Relaxed structures: K0.5Na0.5SbO3/AgTa0.5Nb0.5O3 on GdScO3(001)

Each layer is strained to the substrate's lattice, and an alloy is one ordered cell. In a superlattice, the layers' middles were held while the interfaces relaxed.

A superlattice of the two layers (Ag11K7Na6Nb5O72Sb13Ta6), relaxed in r2SCAN:
120
Lattice="5.601 0 0 0 5.601 0 0.0058 0.3236 46.85" pbc="T T T"
Ta 0.021 0.019 0.014
Sb 2.781 2.813 0.011
O 4.11 1.334 0.158
O 4.235 4.154 0.247
Ag 0.002 2.841 1.928
O 0.315 0.07 1.963
Ag 2.843 0.061 1.956
O 2.449 2.741 1.956
O 4.377 1.618 3.701
O 4.041 4.422 3.664
Nb 0.16 0.049 3.938
Ta 2.952 2.877 3.881
O 1.247 4.085 4.116
O 1.572 1.298 4.171
Ag 2.841 0.093 5.888
O 5.26 0.079 5.865
Ag 0.027 2.872 5.864
O 3.132 2.899 5.856
O 1.28 1.635 7.573
O 1.521 4.438 7.573
Ta 0.002 0.118 7.817
Nb 2.803 2.918 7.817
O 4.084 1.398 8.06
O 4.325 4.201 8.06
O 0.352 0.147 9.77
Ag 2.808 0.147 9.77
O 2.453 2.948 9.771
Ag 5.599 2.948 9.772
O 4.322 1.696 11.482
O 4.082 4.494 11.481
Nb 0.003 0.177 11.725
Ta 2.804 2.977 11.725
O 1.526 1.46 11.968
O 1.285 4.258 11.968
Ag 2.799 0.206 13.68
O 5.255 0.206 13.679
Ag 0.009 3.006 13.678
O 3.154 3.006 13.679
O 1.223 1.808 15.373
O 1.581 4.617 15.426
Nb 2.779 2.876 15.622
Ta 0.014 5.693 15.628
O 4.017 1.453 15.834
O 4.392 4.258 15.886
Ag 2.843 0.176 17.583
O 0.285 0.394 17.568
O 2.494 3.042 17.576
Ag 5.596 3.007 17.611
O 4.237 4.44 19.3
O 4.075 1.593 19.398
Nb 0.091 0.314 19.533
Ta 2.87 3.102 19.512
O 1.449 4.563 19.609
O 1.278 1.802 19.768
K 2.809 0.329 21.478
Ag 0.004 3.137 21.517
O 3.047 3.19 21.499
O 5.441 5.74 21.508
O 1.247 1.866 23.183
O 1.544 4.638 23.424
Sb 0.003 0.299 23.462
O 4.075 1.573 23.511
Sb 2.817 3.105 23.461
O 4.367 4.346 23.758
K 2.827 0.273 25.417
O 0.187 0.567 25.408
Na 0.047 3.039 25.419
O 2.504 2.965 25.407
O 4.359 4.358 27.066
O 4.098 1.605 27.335
Sb 0.005 0.309 27.355
Sb 2.803 3.112 27.354
O 1.513 4.62 27.379
O 1.251 1.865 27.643
K 2.78 0.348 29.301
Na 5.558 3.173 29.298
O 3.092 3.275 29.3
O 5.435 5.645 29.302
O 1.249 1.881 30.959
Sb 0.006 0.324 31.247
O 4.094 1.611 31.248
Sb 2.806 3.124 31.247
O 1.519 4.637 31.247
O 4.363 4.368 31.536
K 2.835 0.294 33.198
O 0.168 0.602 33.198
O 2.528 2.962 33.198
Na 0.057 3.072 33.198
O 4.363 4.368 34.859
Sb 0.006 0.324 35.148
O 4.094 1.611 35.148
Sb 2.806 3.124 35.148
O 1.519 4.637 35.148
O 1.249 1.881 35.436
K 2.777 0.353 37.098
Na 5.555 3.176 37.098
O 3.085 3.286 37.098
O 5.444 5.646 37.098
O 1.244 1.88 38.764
Sb 0.006 0.317 39.048
O 1.522 4.64 39.022
O 4.091 1.608 39.079
Sb 2.801 3.124 39.051
O 4.364 4.363 39.338
K 2.827 0.284 41.007
O 0.2 0.56 41
O 2.498 3.004 41.003
Na 0.036 3.052 41.005
O 4.363 4.378 42.685
Sb 0.009 0.332 42.949
O 4.108 1.627 42.869
Sb 2.816 3.124 42.955
O 1.509 4.623 43.051
O 1.271 1.873 43.228
K 2.812 0.361 44.916
O 3.147 3.209 44.909
Na 5.601 3.203 44.855
O 5.422 5.814 44.897
O 1.302 1.822 46.592
O 1.426 4.566 46.704
